Relaxed structures: Fm-3m TaN(100) on P63mc BeO(10-10)

6 cells of TaN(100) on 5 of BeO(10-10), with [001] along [0001]; the film is strained by +2.1% and −0.5% in the plane and +0.0% along its normal. The learned potential PET-MAD placed the film on the substrate, for up to three pairs of terminations. DFT then relaxed up to 6 Å on each side of the interface, with the rest of the substrate held and the rest of the film rigid, and the same atoms of each slab alone.

The interface (70 Be, 36 N, 70 O and 36 Ta atoms), relaxed in r2SCAN+rVV10:
212
Lattice="0 4.3662 0 -13.4435 0 0 0 0 43.2" pbc="T T F"
O -10.756 2.743 7.54
O -8.067 2.743 7.54
O -5.379 2.743 7.54
O -2.69 2.743 7.54
O -0.001 2.743 7.54
Be -10.756 4.226 7.762
Be -8.068 4.226 7.762
Be -5.379 4.226 7.762
Be -2.69 4.226 7.762
Be -0.002 4.226 7.762
O -12.101 0.538 8.239
O -9.412 0.538 8.239
O -6.724 0.538 8.239
O -4.035 0.538 8.239
O -1.346 0.538 8.239
Be -12.1 2.197 8.174
Be -9.411 2.197 8.174
Be -6.722 2.197 8.174
Be -4.034 2.197 8.174
Be -1.345 2.197 8.174
O -12.1 2.722 9.832
O -9.412 2.722 9.832
O -6.723 2.722 9.832
O -4.034 2.722 9.832
O -1.345 2.722 9.832
Be -12.099 4.351 9.863
Be -9.41 4.351 9.863
Be -6.722 4.351 9.863
Be -4.033 4.351 9.863
Be -1.344 4.351 9.863
O -10.755 0.537 10.591
O -8.066 0.537 10.591
O -5.377 0.537 10.591
O -2.689 0.537 10.591
O 0 0.537 10.591
Be -10.755 2.193 10.584
Be -8.066 2.193 10.584
Be -5.378 2.193 10.584
Be -2.689 2.193 10.584
Be 0 2.193 10.584
Be -10.755 0 12.145
Be -8.066 0 12.145
Be -5.377 0 12.145
Be -2.689 0 12.145
Be 0 0 12.145
O -10.755 2.716 12.145
O -8.066 2.716 12.145
O -5.377 2.716 12.145
O -2.689 2.716 12.145
O 0 2.716 12.145
O -12.099 0.533 12.921
O -9.41 0.533 12.921
O -6.722 0.533 12.921
O -4.033 0.533 12.921
O -1.344 0.533 12.921
Be -12.099 2.183 12.921
Be -9.41 2.183 12.921
Be -6.722 2.183 12.921
Be -4.033 2.183 12.921
Be -1.344 2.183 12.921
Be -12.099 0 14.473
Be -9.41 0 14.473
Be -6.722 0 14.473
Be -4.033 0 14.473
Be -1.344 0 14.473
O -12.099 2.716 14.473
O -9.41 2.716 14.473
O -6.722 2.716 14.473
O -4.033 2.716 14.473
O -1.344 2.716 14.473
O -10.755 0.533 15.25
O -8.066 0.533 15.25
O -5.377 0.533 15.25
O -2.689 0.533 15.25
O 0 0.533 15.25
Be -10.755 2.183 15.25
Be -8.066 2.183 15.25
Be -5.377 2.183 15.25
Be -2.689 2.183 15.25
Be 0 2.183 15.25
Be -10.755 0 16.802
Be -8.066 0 16.802
Be -5.377 0 16.802
Be -2.689 0 16.802
Be 0 0 16.802
O -10.755 2.716 16.802
O -8.066 2.716 16.802
O -5.377 2.716 16.802
O -2.689 2.716 16.802
O 0 2.716 16.802
O -12.099 0.533 17.578
O -9.41 0.533 17.578
O -6.722 0.533 17.578
O -4.033 0.533 17.578
O -1.344 0.533 17.578
Be -12.099 2.183 17.578
Be -9.41 2.183 17.578
Be -6.722 2.183 17.578
Be -4.033 2.183 17.578
Be -1.344 2.183 17.578
Be -9.409 0.01 19.13
Be -6.718 0.007 19.119
Be -4.039 0.009 19.137
O -9.409 2.718 19.128
O -6.716 2.724 19.123
O -4.037 2.716 19.137
Be -12.128 0.006 19.152
Be -1.321 0.009 19.155
O -12.138 2.717 19.153
O -1.312 2.72 19.155
O -10.783 0.542 19.843
O -8.037 0.54 19.869
O -5.404 0.54 19.888
O -2.666 0.542 19.854
Be -10.787 2.176 19.85
Be -8.036 2.175 19.867
Be -5.402 2.175 19.891
Be -2.663 2.176 19.857
O -0.002 0.533 20.006
Be -0.001 2.163 19.976
Be -10.745 0.021 21.427
Be -2.704 0.016 21.438
O -10.76 2.745 21.396
O -2.682 2.74 21.407
Be -8.056 0.021 21.482
Be -5.393 0.021 21.512
O -8.045 2.738 21.466
O -5.399 2.733 21.516
Be -13.434 0.026 21.706
Be -9.416 2.077 21.804
O -0.001 2.727 21.792
Be -4.019 2.077 21.879
O -9.411 0.602 21.98
O -4.03 0.592 22.009
O -6.736 0.544 22.302
O -11.987 0.552 22.289
O -1.449 0.556 22.297
Be -11.929 2.145 22.345
Be -1.484 2.14 22.288
Be -6.75 2.166 22.333
N -11.301 2.529 24.118
N -6.827 2.541 24.088
N -2.239 2.544 24.213
N -9.018 0.349 24.481
N -13.415 0.383 24.523
N -4.52 0.355 24.545
Ta -11.289 0.338 24.601
Ta -6.824 0.344 24.57
Ta -2.113 0.359 24.56
Ta -9.047 2.544 24.712
Ta -4.709 2.56 24.703
Ta -0.025 2.578 24.731
Ta -11.222 2.555 26.565
Ta -6.74 2.556 26.58
Ta -2.257 2.551 26.558
Ta -0.301 0.341 26.666
Ta -9.23 0.352 26.659
Ta -4.784 0.354 26.669
N -11.458 0.371 26.775
N -7.003 0.371 26.787
N -2.536 0.363 26.754
N -8.979 2.535 26.794
N -4.466 2.536 26.788
N -0.008 2.52 26.82
N -9.054 0.356 28.835
N -4.571 0.356 28.84
N -0.099 0.354 28.843
N -11.174 2.539 28.774
N -6.695 2.542 28.771
N -2.209 2.533 28.777
Ta -11.299 0.355 28.98
Ta -6.815 0.357 28.98
Ta -2.344 0.35 28.972
Ta -13.395 2.539 29.017
Ta -8.918 2.539 29.025
Ta -4.425 2.539 29.013
Ta -9.34 0.358 30.996
Ta -4.859 0.358 30.996
Ta -0.377 0.358 30.996
Ta -11.58 2.542 30.996
Ta -7.099 2.542 30.996
Ta -2.618 2.542 30.996
N -11.602 0.359 31.177
N -7.121 0.359 31.177
N -2.639 0.359 31.177
N -9.361 2.542 31.177
N -4.88 2.542 31.177
N -0.399 2.542 31.177
N -9.231 0.378 33.189
N -4.75 0.378 33.189
N -0.268 0.378 33.189
N -11.471 2.561 33.189
N -6.99 2.561 33.189
N -2.509 2.561 33.189
Ta -11.473 0.377 33.426
Ta -6.992 0.377 33.426
Ta -2.511 0.377 33.426
Ta -9.233 2.561 33.426
Ta -4.752 2.561 33.426
Ta -0.27 2.561 33.426
Ta -9.38 0.361 35.345
Ta -4.899 0.361 35.345
Ta -0.418 0.361 35.345
Ta -11.621 2.544 35.345
Ta -7.14 2.544 35.345
Ta -2.659 2.544 35.345
N -11.619 0.362 35.697
N -7.138 0.362 35.697
N -2.657 0.362 35.697
N -9.378 2.545 35.697
N -4.897 2.545 35.697
N -0.416 2.545 35.697

The strained slab of Fm-3m TaN(100) alone (36 N and 36 Ta atoms), relaxed in r2SCAN+rVV10:
72
Lattice="0 4.3662 0 -13.4435 0 0 0 0 25.6" pbc="T T F"
N -11.16 2.545 7.136
N -6.679 2.545 7.138
N -2.196 2.545 7.137
N -13.337 0.362 7.162
N -8.856 0.362 7.165
N -4.373 0.362 7.163
Ta -11.069 0.362 7.505
Ta -6.585 0.362 7.505
Ta -2.105 0.362 7.505
Ta -13.407 2.545 7.495
Ta -8.93 2.545 7.494
Ta -4.446 2.545 7.495
Ta -9.09 0.363 9.448
Ta -4.609 0.363 9.448
Ta -0.127 0.363 9.448
Ta -11.037 2.546 9.454
Ta -6.556 2.546 9.455
Ta -2.075 2.546 9.454
N -11.341 0.363 9.582
N -6.86 0.363 9.582
N -2.378 0.363 9.582
N -13.255 2.546 9.591
N -8.773 2.546 9.591
N -4.292 2.546 9.591
N -13.408 0.364 11.627
N -8.927 0.364 11.627
N -4.446 0.364 11.627
N -10.943 2.548 11.632
N -6.462 2.548 11.632
N -1.981 2.548 11.632
Ta -11.172 0.365 11.785
Ta -6.691 0.365 11.785
Ta -2.21 0.365 11.785
Ta -13.179 2.547 11.815
Ta -8.698 2.548 11.815
Ta -4.216 2.548 11.815
Ta -9.112 0.359 13.805
Ta -4.631 0.359 13.805
Ta -0.15 0.359 13.805
Ta -11.353 2.542 13.805
Ta -6.872 2.542 13.805
Ta -2.39 2.542 13.805
N -11.374 0.359 13.987
N -6.893 0.359 13.987
N -2.412 0.359 13.987
N -9.134 2.542 13.987
N -4.652 2.542 13.987
N -0.171 2.542 13.987
N -9.003 0.378 15.998
N -4.522 0.378 15.998
N -0.041 0.378 15.998
N -11.244 2.562 15.998
N -6.763 2.562 15.998
N -2.281 2.562 15.998
Ta -11.246 0.378 16.235
Ta -6.764 0.378 16.235
Ta -2.283 0.378 16.235
Ta -9.005 2.561 16.235
Ta -4.524 2.561 16.235
Ta -0.043 2.561 16.235
Ta -9.153 0.361 18.155
Ta -4.672 0.361 18.155
Ta -0.191 0.361 18.155
Ta -11.393 2.544 18.155
Ta -6.912 2.544 18.155
Ta -2.431 2.544 18.155
N -11.392 0.362 18.506
N -6.91 0.362 18.506
N -2.429 0.362 18.506
N -9.151 2.546 18.506
N -4.67 2.546 18.506
N -0.189 2.546 18.506
